Relaxed point defects in InTlNa2S4 (P2/m)

Each is one defect in a periodic cell, named by the atoms that it adds and removes. Nearby atoms may have rearranged, and its site needn't be the most stable one. Unless it was free, the lattice is the bulk crystal's, which may come from another functional.

One In vacancy (In7Na16S32Tl8), relaxed in r2SCAN:
63
Lattice="-4.4757 7.738 -6.6549 -4.4757 -7.738 -6.6549 -22.3819 0 -13.3022" pbc="T T T"
S -30.246 -1.695 -25.023
S -30.248 1.694 -25.021
Na -28.968 0 -23.188
S -24.748 0.001 -21.432
Tl -23.527 -1.95 -19.952
In -20.184 0.001 -19.976
Tl -23.527 1.952 -19.952
S -22.354 -3.921 -18.483
S -25.822 -2.009 -18.464
S -22.343 0.001 -18.452
S -25.822 2.01 -18.464
S -22.355 3.923 -18.483
Na -17.83 0.001 -16.662
Na -21.25 -5.789 -16.649
Na -17.907 -3.844 -16.63
Na -21.301 -1.881 -16.581
Na -24.552 0.002 -16.578
Na -21.301 1.882 -16.58
Na -17.907 3.846 -16.63
Na -21.249 5.791 -16.649
S -19.956 0.001 -14.942
S -16.772 -5.824 -14.829
S -20.259 -3.853 -14.799
S -16.638 -1.958 -14.805
S -13.418 0.001 -14.791
S -16.638 1.959 -14.804
S -20.26 3.854 -14.799
S -16.772 5.826 -14.829
Tl -12.337 -2.095 -13.502
Tl -12.338 2.098 -13.502
Tl -18.995 -1.86 -13.411
Tl -18.997 1.861 -13.408
In -15.694 -3.885 -13.324
In -15.625 0.001 -13.298
In -15.694 3.887 -13.324
S -8.877 -0.002 -12.419
S -14.637 -5.784 -11.833
S -11.113 -3.798 -11.793
S -14.472 -1.916 -11.847
S -17.758 0.001 -11.801
S -14.471 1.918 -11.847
S -11.113 3.801 -11.793
S -14.638 5.786 -11.833
Na -10.064 -5.784 -10.002
Na -10.088 -1.924 -9.989
Na -10.089 1.927 -9.988
Na -10.063 5.787 -10.002
Na -6.68 -3.892 -9.93
Na -13.637 0.001 -9.87
Na -6.679 3.895 -9.93
S -9.068 -3.781 -8.229
S -9.086 0.001 -8.191
S -9.067 3.784 -8.229
S -5.611 -5.73 -8.111
S -5.576 -1.884 -8.144
S -5.576 1.886 -8.144
S -5.61 5.732 -8.113
In -4.567 -3.827 -6.76
In -4.567 3.83 -6.76
Tl -7.877 -1.901 -6.66
Tl -7.877 1.904 -6.661
In -4.49 0.001 -6.617
S -6.657 0.002 -5.13
